Relaxed structures from a DFT study of these cases:
- a 2-atom In cluster on bare NiSi(010), in the setting Pnma, whose b is the shortest axis
- a single In adatom on bare NiSi(010), in the setting Pnma, whose b is the shortest axis
- a 3-atom In cluster on bare NiSi(010), in the setting Pnma, whose b is the shortest axis
- a 4-atom In cluster on bare NiSi(010), in the setting Pnma, whose b is the shortest axis

They can include metastable forms and reference structures, such as a clean host or a free molecule. Learned potentials proposed many of the starting structures, and made any amorphous part.

A slab (InNi40Si40), relaxed in r2SCAN+rVV10 with the first 32 atoms held:
81
Lattice="10.1792 0 0 0 11.0949 0 0 0 25.1" pbc="T T F"
Si 4.181 0.468 2
Si 9.271 0.468 2
Si 1.636 2.305 2
Si 6.726 2.305 2
Ni 5.048 3.819 2
Ni 10.138 3.819 2
Ni 2.504 4.502 2
Ni 7.593 4.502 2
Si 4.181 6.016 2
Si 9.271 6.016 2
Si 1.636 7.853 2
Si 6.726 7.853 2
Ni 5.048 9.367 2
Ni 10.138 9.367 2
Ni 2.504 10.049 2
Ni 7.593 10.049 2
Ni 2.586 1.046 3.674
Ni 7.676 1.046 3.674
Ni 0.041 1.728 3.674
Ni 5.131 1.728 3.674
Si 3.453 3.242 3.674
Si 8.543 3.242 3.674
Si 0.908 5.079 3.674
Si 5.998 5.079 3.674
Ni 2.586 6.593 3.674
Ni 7.676 6.593 3.674
Ni 0.041 7.276 3.674
Ni 5.131 7.276 3.674
Si 3.453 8.79 3.674
Si 8.543 8.79 3.674
Si 0.908 10.627 3.674
Si 5.998 10.627 3.674
Si 4.178 5.845 5.19
Si 9.27 5.851 5.203
Si 1.633 8.013 5.201
Si 6.728 8.018 5.197
Ni 2.467 4.406 5.348
Si 4.16 0.567 5.412
Si 9.25 0.575 5.429
Si 1.627 2.206 5.429
Si 6.707 2.199 5.431
Ni 5.027 3.724 5.374
Ni 10.12 3.725 5.377
Ni 7.559 4.399 5.359
Ni 5.015 9.467 5.358
Ni 10.108 9.468 5.364
Ni 2.484 10.14 5.368
Ni 7.57 10.146 5.388
Ni 2.588 6.612 6.633
Ni 7.67 6.605 6.635
Ni 0.045 7.248 6.649
Ni 5.131 7.25 6.612
Si 0.906 5.137 6.933
Si 5.965 5.144 6.931
Si 3.437 8.71 6.915
Si 8.52 8.705 6.916
Ni 2.571 1.1 7.233
Ni 0.001 1.674 7.248
Ni 5.084 1.687 7.207
Si 3.456 3.341 7.175
Si 8.584 3.318 7.17
Si 0.968 10.559 7.178
Si 5.979 10.568 7.187
Ni 7.612 1.109 7.286
Ni 7.57 4.933 8.521
Ni 5.008 8.884 8.533
Ni 10.112 8.947 8.506
Si 9.226 0.024 8.617
Ni 10.078 4.165 8.614
Ni 2.467 4.959 8.567
Si 4.281 6.419 8.574
Si 9.37 6.391 8.602
Si 1.694 7.402 8.612
Si 6.842 7.47 8.589
Ni 2.424 9.625 8.619
Ni 7.512 9.708 8.58
Si 1.576 2.691 8.727
Si 6.683 2.776 8.663
Ni 4.975 4.183 8.667
Si 4.142 11.057 8.749
In 3.9 2.239 10.098

A slab (InNi40Si40), relaxed in r2SCAN+rVV10 with the first 32 atoms held:
81
Lattice="10.1792 0 0 0 11.0949 0 0 0 25.1" pbc="T T F"
Si 4.181 0.468 2
Si 9.271 0.468 2
Si 1.636 2.305 2
Si 6.726 2.305 2
Ni 5.048 3.819 2
Ni 10.138 3.819 2
Ni 2.504 4.502 2
Ni 7.593 4.502 2
Si 4.181 6.016 2
Si 9.271 6.016 2
Si 1.636 7.853 2
Si 6.726 7.853 2
Ni 5.048 9.367 2
Ni 10.138 9.367 2
Ni 2.504 10.049 2
Ni 7.593 10.049 2
Ni 2.586 1.046 3.674
Ni 7.676 1.046 3.674
Ni 0.041 1.728 3.674
Ni 5.131 1.728 3.674
Si 3.453 3.242 3.674
Si 8.543 3.242 3.674
Si 0.908 5.079 3.674
Si 5.998 5.079 3.674
Ni 2.586 6.593 3.674
Ni 7.676 6.593 3.674
Ni 0.041 7.276 3.674
Ni 5.131 7.276 3.674
Si 3.453 8.79 3.674
Si 8.543 8.79 3.674
Si 0.908 10.627 3.674
Si 5.998 10.627 3.674
Si 4.18 0.303 5.202
Si 9.268 0.297 5.19
Si 1.638 2.472 5.197
Si 6.723 2.466 5.201
Ni 7.557 9.954 5.347
Ni 5.019 3.921 5.365
Ni 10.104 3.921 5.359
Ni 2.481 4.599 5.389
Ni 7.574 4.593 5.369
Si 4.161 6.123 5.429
Si 9.249 6.115 5.413
Si 1.618 7.746 5.431
Si 6.717 7.754 5.429
Ni 5.031 9.273 5.377
Ni 10.116 9.271 5.374
Ni 2.469 9.946 5.359
Ni 2.58 1.058 6.633
Ni 7.678 1.064 6.632
Ni 0.042 1.702 6.612
Ni 5.135 1.7 6.648
Si 3.43 3.156 6.915
Si 8.527 3.161 6.915
Si 0.875 10.69 6.932
Si 5.997 10.683 6.934
Si 0.889 5.023 7.188
Si 6.059 5.014 7.178
Ni 7.661 6.65 7.236
Ni 5.091 7.224 7.249
Ni 10.173 7.236 7.207
Si 3.495 8.868 7.171
Si 8.546 8.893 7.176
Ni 2.522 6.659 7.288
Ni 10.098 3.336 8.533
Ni 5.023 3.4 8.505
Ni 2.481 10.483 8.523
Si 4.281 0.846 8.602
Si 9.37 0.875 8.575
Si 1.752 1.922 8.588
Si 6.783 1.852 8.613
Ni 7.513 4.076 8.619
Ni 2.423 4.161 8.579
Si 4.137 5.571 8.614
Ni 4.988 9.716 8.617
Ni 7.557 10.512 8.57
Si 9.231 5.509 8.75
Si 6.667 8.243 8.728
Si 1.593 8.327 8.663
Ni 10.065 9.734 8.67
In 8.993 7.786 10.098

A slab (InNi40Si40), relaxed in RPBE with the first 32 atoms held:
81
Lattice="10.1792 0 0 0 11.0949 0 0 0 25.1" pbc="T T F"
Si 4.181 0.468 2
Si 9.271 0.468 2
Si 1.636 2.305 2
Si 6.726 2.305 2
Ni 5.048 3.819 2
Ni 10.138 3.819 2
Ni 2.504 4.502 2
Ni 7.593 4.502 2
Si 4.181 6.016 2
Si 9.271 6.016 2
Si 1.636 7.853 2
Si 6.726 7.853 2
Ni 5.048 9.367 2
Ni 10.138 9.367 2
Ni 2.504 10.049 2
Ni 7.593 10.049 2
Ni 2.586 1.046 3.674
Ni 7.676 1.046 3.674
Ni 0.041 1.728 3.674
Ni 5.131 1.728 3.674
Si 3.453 3.242 3.674
Si 8.543 3.242 3.674
Si 0.908 5.079 3.674
Si 5.998 5.079 3.674
Ni 2.586 6.593 3.674
Ni 7.676 6.593 3.674
Ni 0.041 7.276 3.674
Ni 5.131 7.276 3.674
Si 3.453 8.79 3.674
Si 8.543 8.79 3.674
Si 0.908 10.627 3.674
Si 5.998 10.627 3.674
Si 4.187 5.889 5.29
Si 9.282 5.903 5.304
Si 1.641 7.965 5.301
Si 6.743 7.974 5.297
Ni 5.02 3.717 5.445
Ni 10.115 3.72 5.446
Ni 2.47 4.4 5.422
Ni 7.563 4.403 5.416
Ni 5.019 9.467 5.421
Ni 10.106 9.461 5.414
Ni 2.477 10.145 5.437
Ni 7.564 10.153 5.445
Si 4.171 0.603 5.501
Si 9.261 0.607 5.515
Si 1.633 2.163 5.52
Si 6.719 2.162 5.521
Ni 2.608 6.613 6.831
Ni 7.694 6.613 6.834
Ni 5.152 7.251 6.804
Ni 0.063 7.251 6.853
Si 0.914 5.092 7.081
Si 5.989 5.097 7.071
Si 3.455 8.763 7.06
Si 8.533 8.769 7.069
Si 3.456 3.365 7.322
Si 8.571 3.364 7.296
Si 0.936 10.497 7.303
Si 5.99 10.512 7.318
Ni 2.571 1.073 7.385
Ni 7.628 1.096 7.43
Ni 0.004 1.673 7.397
Ni 5.094 1.682 7.369
Ni 10.072 4.154 8.833
Ni 2.463 4.963 8.822
Ni 7.564 4.956 8.79
Si 4.325 6.422 8.826
Ni 5.002 8.857 8.803
Ni 10.093 8.915 8.794
Ni 2.42 9.635 8.829
Ni 7.511 9.711 8.826
Si 9.255 0.05 8.861
Si 1.589 2.652 8.912
Si 6.721 2.74 8.882
Ni 4.99 4.177 8.873
Si 9.407 6.409 8.874
Si 1.734 7.393 8.88
Si 6.888 7.453 8.86
Si 4.169 11.079 8.933
In 3.909 2.255 10.461

A slab (In2Ni40Si40), relaxed in r2SCAN+rVV10 with the first 32 atoms held:
82
Lattice="10.1792 0 0 0 11.0949 0 0 0 25.1" pbc="T T F"
Si 4.181 0.468 2
Si 9.271 0.468 2
Si 1.636 2.305 2
Si 6.726 2.305 2
Ni 5.048 3.819 2
Ni 10.138 3.819 2
Ni 2.504 4.502 2
Ni 7.593 4.502 2
Si 4.181 6.016 2
Si 9.271 6.016 2
Si 1.636 7.853 2
Si 6.726 7.853 2
Ni 5.048 9.367 2
Ni 10.138 9.367 2
Ni 2.504 10.049 2
Ni 7.593 10.049 2
Ni 2.586 1.046 3.674
Ni 7.676 1.046 3.674
Ni 0.041 1.728 3.674
Ni 5.131 1.728 3.674
Si 3.453 3.242 3.674
Si 8.543 3.242 3.674
Si 0.908 5.079 3.674
Si 5.998 5.079 3.674
Ni 2.586 6.593 3.674
Ni 7.676 6.593 3.674
Ni 0.041 7.276 3.674
Ni 5.131 7.276 3.674
Si 3.453 8.79 3.674
Si 8.543 8.79 3.674
Si 0.908 10.627 3.674
Si 5.998 10.627 3.674
Si 4.175 5.84 5.19
Si 9.271 5.835 5.181
Si 1.634 8.035 5.19
Si 6.723 8.025 5.186
Si 4.165 0.574 5.432
Si 9.244 0.575 5.428
Si 1.617 2.188 5.439
Si 6.717 2.196 5.433
Ni 5.033 3.719 5.37
Ni 10.122 3.72 5.361
Ni 2.469 4.388 5.37
Ni 7.559 4.392 5.359
Ni 5.011 9.47 5.353
Ni 10.098 9.478 5.364
Ni 7.569 10.146 5.375
Ni 2.477 10.158 5.396
Ni 2.579 6.618 6.611
Ni 7.678 6.604 6.596
Ni 5.133 7.248 6.61
Ni 0.033 7.257 6.593
Si 0.869 5.153 6.92
Si 5.987 5.151 6.917
Si 3.444 8.716 6.918
Si 8.507 8.711 6.921
Ni -0.001 1.685 7.222
Ni 5.111 1.663 7.238
Si 3.521 3.317 7.181
Si 8.579 3.348 7.187
Si 6.041 10.523 7.183
Si 0.879 10.579 7.196
Ni 2.526 1.115 7.306
Ni 7.654 1.105 7.255
Ni 2.491 4.959 8.497
Ni 7.57 4.975 8.546
Ni 5.015 8.901 8.532
Ni 10.101 8.896 8.521
Ni 4.989 4.225 8.626
Si 9.377 6.442 8.566
Si 4.265 6.452 8.593
Si 6.812 7.415 8.566
Si 1.744 7.471 8.571
Ni 2.422 9.708 8.578
Si 4.115 0.059 8.698
Si 1.619 2.808 8.657
Si 6.687 2.76 8.728
Ni 10.086 4.229 8.69
Ni 7.525 9.626 8.678
Si 9.232 11.066 8.837
In 6.435 0.38 10.169
In 9.22 2.289 10.155

A slab (In2Ni40Si40), relaxed in r2SCAN+rVV10 with the first 32 atoms held:
82
Lattice="10.1792 0 0 0 11.0949 0 0 0 25.1" pbc="T T F"
Si 4.181 0.468 2
Si 9.271 0.468 2
Si 1.636 2.305 2
Si 6.726 2.305 2
Ni 5.048 3.819 2
Ni 10.138 3.819 2
Ni 2.504 4.502 2
Ni 7.593 4.502 2
Si 4.181 6.016 2
Si 9.271 6.016 2
Si 1.636 7.853 2
Si 6.726 7.853 2
Ni 5.048 9.367 2
Ni 10.138 9.367 2
Ni 2.504 10.049 2
Ni 7.593 10.049 2
Ni 2.586 1.046 3.674
Ni 7.676 1.046 3.674
Ni 0.041 1.728 3.674
Ni 5.131 1.728 3.674
Si 3.453 3.242 3.674
Si 8.543 3.242 3.674
Si 0.908 5.079 3.674
Si 5.998 5.079 3.674
Ni 2.586 6.593 3.674
Ni 7.676 6.593 3.674
Ni 0.041 7.276 3.674
Ni 5.131 7.276 3.674
Si 3.453 8.79 3.674
Si 8.543 8.79 3.674
Si 0.908 10.627 3.674
Si 5.998 10.627 3.674
Si 4.178 0.296 5.186
Si 9.268 0.286 5.19
Si 1.63 2.482 5.189
Si 6.725 2.486 5.181
Ni 5.014 3.93 5.359
Ni 10.104 3.935 5.372
Ni 2.488 4.602 5.37
Ni 7.577 4.601 5.361
Si 4.172 6.126 5.433
Si 9.252 6.134 5.438
Si 1.62 7.747 5.432
Si 6.699 7.746 5.427
Ni 5.024 9.271 5.375
Ni 10.111 9.258 5.397
Ni 2.466 9.946 5.354
Ni 7.552 9.938 5.364
Ni 2.588 1.073 6.609
Ni 7.666 1.062 6.593
Ni 0.033 1.704 6.61
Ni 5.132 1.718 6.596
Si 3.442 3.171 6.918
Si 8.501 3.167 6.92
Si 0.899 10.701 6.917
Si 5.96 10.704 6.923
Si 0.98 5.006 7.183
Si 6.033 4.975 7.187
Ni 7.633 6.637 7.221
Ni 2.566 6.659 7.238
Si 8.512 8.836 7.197
Si 3.498 8.893 7.184
Ni 5.109 7.217 7.253
Ni 10.159 7.208 7.306
Ni 5.025 3.346 8.545
Ni 10.125 3.364 8.495
Ni 2.47 10.516 8.53
Ni 7.555 10.519 8.522
Si 9.377 0.85 8.569
Si 4.264 0.909 8.566
Si 1.717 1.869 8.591
Si 6.831 1.879 8.566
Ni 2.446 4.095 8.629
Si 9.249 5.513 8.65
Ni 10.056 9.709 8.576
Ni 7.54 4.091 8.691
Si 4.142 5.562 8.729
Si 1.569 8.264 8.697
Ni 4.98 9.795 8.683
Si 6.684 8.35 8.84
In 6.674 6.03 10.158
In 3.89 7.945 10.169

A slab (In2Ni40Si40), relaxed in RPBE with the first 32 atoms held:
82
Lattice="10.1792 0 0 0 11.0949 0 0 0 25.1" pbc="T T F"
Si 4.181 0.468 2
Si 9.271 0.468 2
Si 1.636 2.305 2
Si 6.726 2.305 2
Ni 5.048 3.819 2
Ni 10.138 3.819 2
Ni 2.504 4.502 2
Ni 7.593 4.502 2
Si 4.181 6.016 2
Si 9.271 6.016 2
Si 1.636 7.853 2
Si 6.726 7.853 2
Ni 5.048 9.367 2
Ni 10.138 9.367 2
Ni 2.504 10.049 2
Ni 7.593 10.049 2
Ni 2.586 1.046 3.674
Ni 7.676 1.046 3.674
Ni 0.041 1.728 3.674
Ni 5.131 1.728 3.674
Si 3.453 3.242 3.674
Si 8.543 3.242 3.674
Si 0.908 5.079 3.674
Si 5.998 5.079 3.674
Ni 2.586 6.593 3.674
Ni 7.676 6.593 3.674
Ni 0.041 7.276 3.674
Ni 5.131 7.276 3.674
Si 3.453 8.79 3.674
Si 8.543 8.79 3.674
Si 0.908 10.627 3.674
Si 5.998 10.627 3.674
Si 4.19 5.891 5.292
Si 9.279 5.881 5.282
Si 1.65 7.989 5.289
Si 6.732 7.976 5.29
Ni 5.027 3.715 5.435
Ni 10.112 3.714 5.435
Ni 2.471 4.397 5.42
Ni 7.562 4.388 5.425
Ni 5.015 9.471 5.424
Ni 10.101 9.476 5.42
Ni 7.561 10.152 5.447
Si 4.175 0.611 5.516
Si 9.257 0.612 5.515
Si 1.627 2.158 5.522
Si 6.726 2.155 5.523
Ni 2.473 10.164 5.454
Ni 2.604 6.622 6.813
Ni 7.697 6.602 6.8
Ni 5.152 7.248 6.821
Ni 0.058 7.256 6.787
Si 0.893 5.106 7.061
Si 5.999 5.097 7.067
Si 3.453 8.772 7.069
Si 8.531 8.758 7.061
Si 3.501 3.37 7.298
Si 8.57 3.384 7.331
Si 0.885 10.522 7.32
Si 6.027 10.49 7.329
Ni 2.534 1.105 7.434
Ni 7.657 1.092 7.42
Ni 0.004 1.685 7.386
Ni 5.109 1.676 7.382
Ni 4.978 4.205 8.839
Ni 2.479 4.98 8.775
Ni 7.561 4.98 8.811
Si 9.413 6.449 8.818
Si 6.843 7.401 8.832
Si 1.783 7.455 8.838
Ni 5.008 8.898 8.795
Ni 10.095 8.876 8.787
Ni 2.419 9.713 8.813
Si 4.125 0.098 8.898
Si 6.692 2.721 8.921
Si 1.648 2.769 8.864
Ni 10.096 4.218 8.895
Si 4.304 6.454 8.866
Ni 7.534 9.63 8.881
Si 9.259 0.007 9.008
In 6.41 0.327 10.546
In 9.189 2.316 10.515

A slab (In3Ni40Si40), relaxed in r2SCAN+rVV10 with the first 32 atoms held:
83
Lattice="10.1792 0 0 0 11.0949 0 0 0 25.1" pbc="T T F"
Si 4.181 0.468 2
Si 9.271 0.468 2
Si 1.636 2.305 2
Si 6.726 2.305 2
Ni 5.048 3.819 2
Ni 10.138 3.819 2
Ni 2.504 4.502 2
Ni 7.593 4.502 2
Si 4.181 6.016 2
Si 9.271 6.016 2
Si 1.636 7.853 2
Si 6.726 7.853 2
Ni 5.048 9.367 2
Ni 10.138 9.367 2
Ni 2.504 10.049 2
Ni 7.593 10.049 2
Ni 2.586 1.046 3.674
Ni 7.676 1.046 3.674
Ni 0.041 1.728 3.674
Ni 5.131 1.728 3.674
Si 3.453 3.242 3.674
Si 8.543 3.242 3.674
Si 0.908 5.079 3.674
Si 5.998 5.079 3.674
Ni 2.586 6.593 3.674
Ni 7.676 6.593 3.674
Ni 0.041 7.276 3.674
Ni 5.131 7.276 3.674
Si 3.453 8.79 3.674
Si 8.543 8.79 3.674
Si 0.908 10.627 3.674
Si 5.998 10.627 3.674
Si 4.178 5.834 5.182
Si 9.264 5.828 5.177
Si 1.631 8.04 5.183
Si 6.726 8.026 5.183
Si 4.164 0.581 5.433
Si 9.243 0.585 5.437
Si 1.621 2.194 5.436
Ni 5.032 3.717 5.373
Ni 10.12 3.716 5.369
Ni 2.466 4.391 5.362
Ni 7.554 4.384 5.362
Ni 5.016 9.478 5.363
Ni 10.098 9.485 5.37
Ni 7.573 10.147 5.364
Ni 2.481 10.158 5.381
Si 6.713 2.185 5.452
Ni 2.577 6.618 6.588
Ni 7.67 6.597 6.597
Ni 5.135 7.249 6.591
Ni 0.03 7.253 6.581
Si 0.878 5.15 6.919
Si 5.974 5.139 6.931
Si 3.439 8.705 6.904
Si 8.503 8.707 6.913
Ni 0.012 1.684 7.236
Si 8.575 3.344 7.19
Si 3.512 3.352 7.18
Si 6.061 10.529 7.193
Si 0.901 10.583 7.195
Ni 2.55 1.122 7.277
Ni 7.657 1.116 7.291
Ni 5.104 1.661 7.252
Ni 2.482 4.992 8.518
Ni 7.575 4.963 8.549
Si 9.373 6.431 8.55
Ni 5.023 8.887 8.515
Ni 10.106 8.892 8.502
Si 4.288 6.431 8.561
Si 1.715 7.414 8.572
Si 6.822 7.407 8.573
Ni 2.409 9.649 8.584
Si 1.621 2.784 8.738
Ni 5.003 4.212 8.692
Ni 10.094 4.225 8.684
Ni 7.538 9.612 8.684
Si 4.122 11.074 8.687
Si 6.695 2.747 8.816
Si 9.255 11.064 8.823
In 3.943 2.3 10.172
In 9.221 2.3 10.168
In 6.597 0.275 10.324

A slab (In3Ni40Si40), relaxed in r2SCAN+rVV10 with the first 32 atoms held:
83
Lattice="10.1792 0 0 0 11.0949 0 0 0 25.1" pbc="T T F"
Si 4.181 0.468 2
Si 9.271 0.468 2
Si 1.636 2.305 2
Si 6.726 2.305 2
Ni 5.048 3.819 2
Ni 10.138 3.819 2
Ni 2.504 4.502 2
Ni 7.593 4.502 2
Si 4.181 6.016 2
Si 9.271 6.016 2
Si 1.636 7.853 2
Si 6.726 7.853 2
Ni 5.048 9.367 2
Ni 10.138 9.367 2
Ni 2.504 10.049 2
Ni 7.593 10.049 2
Ni 2.586 1.046 3.674
Ni 7.676 1.046 3.674
Ni 0.041 1.728 3.674
Ni 5.131 1.728 3.674
Si 3.453 3.242 3.674
Si 8.543 3.242 3.674
Si 0.908 5.079 3.674
Si 5.998 5.079 3.674
Ni 2.586 6.593 3.674
Ni 7.676 6.593 3.674
Ni 0.041 7.276 3.674
Ni 5.131 7.276 3.674
Si 3.453 8.79 3.674
Si 8.543 8.79 3.674
Si 0.908 10.627 3.674
Si 5.998 10.627 3.674
Si 4.175 0.281 5.178
Si 9.268 0.286 5.183
Si 1.636 2.478 5.184
Si 6.721 2.493 5.183
Ni 5.008 3.938 5.371
Ni 10.106 3.931 5.364
Ni 2.483 4.599 5.365
Ni 7.571 4.611 5.382
Si 4.153 6.133 5.438
Si 9.254 6.129 5.434
Si 6.711 7.742 5.435
Ni 5.03 9.263 5.369
Ni 10.122 9.264 5.373
Ni 2.465 9.932 5.362
Ni 7.556 9.939 5.361
Si 1.623 7.733 5.452
Ni 2.581 1.049 6.597
Ni 7.667 1.071 6.589
Ni 0.046 1.701 6.592
Ni 5.121 1.705 6.581
Si 3.415 3.159 6.913
Si 8.53 3.157 6.905
Si 0.885 10.685 6.933
Si 5.969 10.696 6.92
Si 0.972 4.983 7.194
Si 5.992 5.037 7.196
Ni 5.102 7.233 7.236
Si 3.486 8.894 7.191
Si 8.604 8.902 7.181
Ni 2.568 6.665 7.294
Ni 7.64 6.672 7.278
Ni 0.015 7.21 7.253
Ni 5.016 3.345 8.502
Ni 10.114 3.34 8.516
Ni 7.572 10.543 8.521
Si 4.284 0.885 8.551
Si 9.378 0.886 8.562
Si 1.733 1.86 8.574
Si 6.805 1.866 8.574
Ni 7.499 4.101 8.585
Ni 2.486 10.512 8.552
Ni 2.449 4.065 8.684
Si 9.211 5.527 8.686
Si 6.712 8.335 8.738
Ni 5.005 9.775 8.687
Ni 10.093 9.762 8.695
Si 4.166 5.518 8.823
Si 1.606 8.296 8.817
In 4.131 7.848 10.167
In 9.036 7.848 10.174
In 1.507 5.82 10.325

A slab (In3Ni40Si40), relaxed in RPBE with the first 32 atoms held:
83
Lattice="10.1792 0 0 0 11.0949 0 0 0 25.1" pbc="T T F"
Si 4.181 0.468 2
Si 9.271 0.468 2
Si 1.636 2.305 2
Si 6.726 2.305 2
Ni 5.048 3.819 2
Ni 10.138 3.819 2
Ni 2.504 4.502 2
Ni 7.593 4.502 2
Si 4.181 6.016 2
Si 9.271 6.016 2
Si 1.636 7.853 2
Si 6.726 7.853 2
Ni 5.048 9.367 2
Ni 10.138 9.367 2
Ni 2.504 10.049 2
Ni 7.593 10.049 2
Ni 2.586 1.046 3.674
Ni 7.676 1.046 3.674
Ni 0.041 1.728 3.674
Ni 5.131 1.728 3.674
Si 3.453 3.242 3.674
Si 8.543 3.242 3.674
Si 0.908 5.079 3.674
Si 5.998 5.079 3.674
Ni 2.586 6.593 3.674
Ni 7.676 6.593 3.674
Ni 0.041 7.276 3.674
Ni 5.131 7.276 3.674
Si 3.453 8.79 3.674
Si 8.543 8.79 3.674
Si 0.908 10.627 3.674
Si 5.998 10.627 3.674
Si 4.191 5.88 5.282
Si 9.274 5.87 5.275
Si 1.647 7.998 5.279
Si 6.735 7.983 5.283
Ni 5.023 3.707 5.444
Ni 10.111 3.705 5.444
Ni 2.47 4.39 5.427
Ni 7.556 4.377 5.427
Ni 5.017 9.481 5.424
Ni 10.1 9.484 5.424
Ni 2.475 10.167 5.444
Ni 7.564 10.157 5.437
Si 4.176 0.62 5.52
Si 9.256 0.621 5.523
Si 6.722 2.143 5.543
Si 1.63 2.154 5.524
Ni 2.6 6.622 6.787
Ni 7.693 6.598 6.79
Ni 0.056 7.254 6.767
Ni 5.153 7.255 6.791
Si 8.528 8.754 7.05
Si 0.897 5.106 7.059
Si 5.989 5.096 7.07
Si 3.453 8.764 7.053
Si 3.499 3.383 7.321
Si 8.561 3.375 7.332
Si 0.897 10.523 7.321
Si 6.04 10.485 7.333
Ni 2.554 1.103 7.419
Ni 0.01 1.679 7.399
Ni 5.107 1.668 7.41
Ni 7.656 1.095 7.453
Ni 2.478 4.996 8.776
Ni 7.567 4.972 8.805
Si 4.316 6.445 8.819
Si 9.407 6.438 8.793
Si 1.759 7.408 8.835
Si 6.849 7.388 8.831
Ni 5.013 8.874 8.789
Ni 10.096 8.865 8.772
Ni 2.41 9.658 8.812
Si 4.14 0.015 8.902
Si 1.629 2.733 8.928
Ni 5.004 4.211 8.894
Ni 10.099 4.213 8.884
Ni 7.54 9.611 8.883
Si 6.698 2.705 9.006
Si 9.271 11.09 9.003
In 3.931 2.345 10.527
In 9.175 2.321 10.498
In 6.557 0.182 10.715

A slab (In4Ni40Si40), relaxed in r2SCAN+rVV10 with the first 32 atoms held:
84
Lattice="10.1792 0 0 0 11.0949 0 0 0 25.1" pbc="T T F"
Si 4.181 0.468 2
Si 9.271 0.468 2
Si 1.636 2.305 2
Si 6.726 2.305 2
Ni 5.048 3.819 2
Ni 10.138 3.819 2
Ni 2.504 4.502 2
Ni 7.593 4.502 2
Si 4.181 6.016 2
Si 9.271 6.016 2
Si 1.636 7.853 2
Si 6.726 7.853 2
Ni 5.048 9.367 2
Ni 10.138 9.367 2
Ni 2.504 10.049 2
Ni 7.593 10.049 2
Ni 2.586 1.046 3.674
Ni 7.676 1.046 3.674
Ni 0.041 1.728 3.674
Ni 5.131 1.728 3.674
Si 3.453 3.242 3.674
Si 8.543 3.242 3.674
Si 0.908 5.079 3.674
Si 5.998 5.079 3.674
Ni 2.586 6.593 3.674
Ni 7.676 6.593 3.674
Ni 0.041 7.276 3.674
Ni 5.131 7.276 3.674
Si 3.453 8.79 3.674
Si 8.543 8.79 3.674
Si 0.908 10.627 3.674
Si 5.998 10.627 3.674
Si 9.267 5.838 5.182
Si 4.176 5.851 5.191
Si 1.637 8.027 5.191
Si 6.725 8.02 5.19
Si 4.164 0.573 5.432
Si 9.249 0.579 5.436
Si 1.619 2.196 5.434
Si 6.71 2.188 5.448
Ni 5.032 3.724 5.376
Ni 10.121 3.718 5.37
Ni 2.466 4.398 5.352
Ni 7.562 4.387 5.369
Ni 5.016 9.471 5.356
Ni 10.103 9.478 5.363
Ni 7.576 10.145 5.363
Ni 2.481 10.15 5.381
Ni 2.582 6.617 6.619
Ni 7.68 6.602 6.611
Ni 0.037 7.254 6.591
Ni 5.141 7.254 6.621
Si 0.88 5.148 6.917
Si 5.973 5.148 6.916
Si 3.441 8.708 6.906
Si 8.514 8.715 6.908
Ni 0.011 1.673 7.246
Si 3.479 3.332 7.156
Si 8.581 3.326 7.174
Si 6.041 10.53 7.177
Si 0.898 10.574 7.186
Ni 2.544 1.106 7.257
Ni 7.652 1.098 7.271
Ni 5.093 1.664 7.253
Ni 2.478 4.964 8.515
Ni 5.019 8.89 8.531
Ni 10.103 8.889 8.515
Ni 7.577 4.97 8.551
Si 4.244 6.437 8.561
Si 9.404 6.421 8.556
Si 1.721 7.423 8.597
Si 6.846 7.449 8.569
Ni 2.405 9.654 8.584
Ni 5.012 4.19 8.673
Ni 10.091 4.205 8.675
Ni 7.536 9.643 8.666
Si 4.111 11.088 8.697
Si 6.699 2.705 8.77
Si 1.617 2.753 8.752
Si 9.262 11.072 8.82
In 3.935 2.315 10.194
In 9.193 2.306 10.197
In 6.575 0.271 10.344
In 6.2 5.252 10.859

A slab (In4Ni40Si40), relaxed in r2SCAN+rVV10 with the first 32 atoms held:
84
Lattice="10.1792 0 0 0 11.0949 0 0 0 25.1" pbc="T T F"
Si 4.181 0.468 2
Si 9.271 0.468 2
Si 1.636 2.305 2
Si 6.726 2.305 2
Ni 5.048 3.819 2
Ni 10.138 3.819 2
Ni 2.504 4.502 2
Ni 7.593 4.502 2
Si 4.181 6.016 2
Si 9.271 6.016 2
Si 1.636 7.853 2
Si 6.726 7.853 2
Ni 5.048 9.367 2
Ni 10.138 9.367 2
Ni 2.504 10.049 2
Ni 7.593 10.049 2
Ni 2.586 1.046 3.674
Ni 7.676 1.046 3.674
Ni 0.041 1.728 3.674
Ni 5.131 1.728 3.674
Si 3.453 3.242 3.674
Si 8.543 3.242 3.674
Si 0.908 5.079 3.674
Si 5.998 5.079 3.674
Ni 2.586 6.593 3.674
Ni 7.676 6.593 3.674
Ni 0.041 7.276 3.674
Ni 5.131 7.276 3.674
Si 3.453 8.79 3.674
Si 8.543 8.79 3.674
Si 0.908 10.627 3.674
Si 5.998 10.627 3.674
Si 4.179 5.848 5.19
Si 9.271 5.843 5.192
Si 1.631 8.018 5.191
Si 6.723 8.031 5.182
Si 4.164 0.585 5.446
Si 9.254 0.578 5.434
Si 1.618 2.201 5.431
Si 6.706 2.196 5.435
Ni 5.031 3.723 5.365
Ni 10.116 3.72 5.381
Ni 2.47 4.398 5.357
Ni 7.559 4.391 5.363
Ni 5.017 9.482 5.368
Ni 10.101 9.47 5.353
Ni 2.487 10.145 5.373
Ni 7.577 10.15 5.37
Ni 2.595 6.615 6.623
Ni 7.672 6.615 6.591
Ni 0.038 7.252 6.621
Ni 5.134 7.266 6.608
Si 0.896 5.161 6.908
Si 5.97 5.155 6.908
Si 3.426 8.721 6.914
Si 8.516 8.72 6.919
Ni 7.647 1.102 7.246
Si 3.498 3.34 7.178
Si 8.532 3.296 7.187
Si 0.937 10.535 7.159
Si 6.04 10.541 7.174
Ni 2.548 1.11 7.252
Ni -0.001 1.668 7.257
Ni 5.107 1.678 7.265
Ni 2.476 4.975 8.531
Ni 7.559 4.983 8.515
Ni 5.033 8.893 8.546
Ni 10.115 8.902 8.519
Ni 10.04 4.214 8.586
Si 4.295 6.428 8.569
Si 9.36 6.446 8.599
Si 1.712 7.439 8.568
Si 6.857 7.444 8.556
Si 1.566 2.779 8.697
Ni 4.991 4.231 8.669
Ni 2.471 9.677 8.677
Ni 7.546 9.662 8.678
Si 9.251 0.02 8.751
Si 4.154 0.075 8.755
Si 6.716 2.8 8.821
In 1.388 0.455 10.197
In 6.648 0.472 10.2
In 4.023 2.509 10.345
In 3.773 8.802 10.911
